Relaxed point defects in CdBeSiTe4 (I-4)

Each is one defect in a periodic cell, named by the atoms that it adds and removes. Nearby atoms may have rearranged, and its site needn't be the most stable one. Unless it was free, the lattice is the bulk crystal's, which may come from another functional.

One interstitial H atom (Be8Cd8HSi8Te32, charge +1), loosely relaxed in r2SCAN+rVV10:
57
Lattice="-12.3565 0 0 0 -12.3565 0 -6.1782 -6.1782 10.9234" pbc="T T T"
Be -9.278 -9.262 0.02
Te -4.45 -10.667 1.435
Te -10.642 -4.492 1.449
Te -4.442 -4.495 1.431
Te -1.632 -1.736 1.425
Te -10.682 -10.703 1.465
Te -7.874 -7.892 1.473
Te -1.663 -7.909 1.471
Te -7.866 -1.718 1.475
Si -3.124 -12.448 2.595
Si -9.262 -12.387 2.736
Si -9.253 -6.178 2.719
Si -3.055 -6.182 2.698
H -12.773 -10.562 3.039
Te -4.821 -7.539 3.904
Te -10.967 -13.793 3.976
Te -4.765 -13.763 3.964
Te -7.557 -10.983 3.961
Te -10.953 -7.566 3.978
Te -13.715 -4.811 3.977
Te -7.555 -4.791 3.98
Te -13.881 -11.138 4.216
Be -6.152 -12.354 5.426
Cd -9.236 -9.257 5.431
Be -6.161 -6.174 5.444
Cd -15.409 -3.114 5.439
Cd -3.194 -9.064 5.542
Be -12.318 -6.181 5.456
Cd -9.245 -3.109 5.472
Be -12.238 -12.483 5.565
Te -7.526 -13.748 6.901
Te -10.909 -10.981 6.935
Te -4.74 -10.99 6.897
Te -13.685 -7.562 6.946
Te -7.525 -7.584 6.915
Te -10.947 -4.811 6.944
Te -4.758 -4.804 6.911
Te -13.73 -13.791 6.975
Si -12.337 -15.489 8.226
Si -6.145 -15.451 8.16
Si -12.327 -9.3 8.194
Si -6.138 -9.286 8.165
Te -7.872 -16.829 9.395
Te -16.814 -14.071 9.441
Te -14.047 -10.671 9.432
Te -7.847 -10.671 9.408
Te -16.784 -7.908 9.419
Te -10.628 -7.9 9.438
Te -14.07 -16.85 9.47
Te -10.638 -14.079 9.454
Cd -6.161 -6.195 10.806
Be -9.22 -15.453 10.904
Cd -18.516 -12.37 10.896
Cd -12.352 -12.376 10.906
Be -15.417 -9.29 10.922
Be -9.23 -9.296 10.888
Cd -12.355 -6.21 10.893

One interstitial H atom (Be8Cd8HSi8Te32, charge -1), relaxed in r2SCAN+rVV10:
57
Lattice="-12.3565 0 0 0 -12.3565 0 -6.1782 -6.1782 10.9234" pbc="T T T"
Be -9.279 -9.282 0.006
Cd -6.192 -6.179 0.047
Be -9.301 -3.122 0.004
Cd -0.025 -0.034 0.008
Be -3.098 -9.298 0.059
H -1.658 -4.999 1.408
Te -10.706 -4.54 1.417
Te -4.54 -4.378 1.414
Te -1.748 -1.746 1.444
Te -10.677 -10.673 1.475
Te -4.511 -10.7 1.496
Te -1.641 -7.972 1.467
Te -7.901 -7.902 1.497
Te -7.911 -1.722 1.467
Si -2.593 -5.748 2.329
Si -9.289 -12.373 2.736
Si -3.115 -12.405 2.737
Si -9.307 -6.189 2.726
Te -4.619 -7.312 3.812
Te -11.008 -13.769 3.962
Te -4.819 -13.777 4.017
Te -13.797 -11.017 4.019
Te -7.588 -10.999 4.001
Te -11.01 -7.546 4.016
Te -7.601 -4.813 3.982
Te -13.619 -4.646 4.228
Cd -3.221 -9.16 5.282
Cd -9.295 -9.268 5.442
Be -6.127 -6.25 5.358
Cd -9.298 -3.103 5.444
Be -12.373 -12.386 5.467
Be -6.184 -12.374 5.481
Cd -15.493 -15.442 5.564
Be -12.334 -6.173 5.57
Te -7.579 -13.774 6.94
Te -10.987 -10.989 6.921
Te -4.778 -10.946 6.882
Te -13.776 -7.618 6.905
Te -7.55 -7.577 6.869
Te -4.85 -4.837 6.926
Te -13.73 -13.734 6.989
Te -10.928 -4.789 7.023
Si -6.192 -9.278 8.147
Si -6.194 -15.484 8.199
Si -12.348 -15.443 8.236
Si -12.395 -9.291 8.173
Te -16.807 -14.094 9.393
Te -7.917 -10.645 9.37
Te -10.68 -7.853 9.352
Te -14.073 -16.846 9.45
Te -7.896 -16.846 9.479
Te -10.658 -14.07 9.523
Te -14.083 -10.674 9.46
Te -16.858 -7.906 9.452
Cd -6.235 -12.434 10.813
Be -9.346 -9.244 10.84
Cd -12.37 -6.215 10.904

One interstitial H atom (Be8Cd8HSi8Te32, atomic moments summing to 0.6 μB), loosely relaxed in r2SCAN+rVV10:
57
Lattice="-12.3565 0 0 0 -12.3565 0 -6.1782 -6.1782 10.9234" pbc="T T T"
Be -3.124 -9.274 0.001
Cd -6.163 -6.24 0.016
Be -9.289 -3.095 0.026
Cd -0.017 -0.037 0.018
Te -1.614 -7.879 1.344
Te -10.692 -4.522 1.446
Te -4.474 -4.455 1.41
Te -10.662 -10.666 1.458
Te -4.516 -10.618 1.505
Te -7.875 -7.916 1.498
H -1.304 -4.687 1.47
Te -7.893 -1.694 1.472
Te -1.75 -1.712 1.507
Si -2.342 -5.588 2.034
Si -9.274 -12.349 2.736
Si -3.118 -12.331 2.738
Si -9.286 -6.196 2.716
Te -10.997 -13.745 3.952
Te -4.872 -13.707 3.953
Te -13.78 -10.959 4.007
Te -7.602 -10.961 4.032
Te -11.018 -7.576 3.95
Te -4.708 -7.427 3.981
Te -7.584 -4.827 3.977
Te -14.327 -5.247 4.478
Be -12.353 -12.352 5.441
Cd -3.204 -9.248 5.421
Be -6.207 -6.261 5.448
Cd -9.282 -3.09 5.406
Cd -3.243 -15.285 5.548
Be -6.216 -12.355 5.498
Cd -9.321 -9.243 5.473
Be -12.335 -6.266 5.505
Te -7.611 -13.764 6.949
Te -13.719 -13.744 6.924
Te -10.953 -11.017 6.942
Te -7.605 -7.564 6.95
Te -10.976 -4.802 6.895
Te -4.882 -4.796 6.931
Te -4.797 -10.994 6.956
Te -13.718 -7.697 6.955
Si -12.372 -15.486 8.173
Si -6.248 -15.491 8.21
Si -12.341 -9.34 8.235
Si -6.187 -9.261 8.164
Te -16.768 -14.152 9.34
Te -14.074 -16.882 9.416
Te -10.672 -14.094 9.43
Te -7.905 -10.621 9.387
Te -10.666 -7.844 9.392
Te -7.937 -16.87 9.496
Te -14.053 -10.681 9.514
Te -16.843 -7.891 9.453
Cd -6.078 -12.388 10.675
Be -15.422 -15.491 10.916
Be -9.314 -9.205 10.869
Cd -12.349 -6.178 10.918
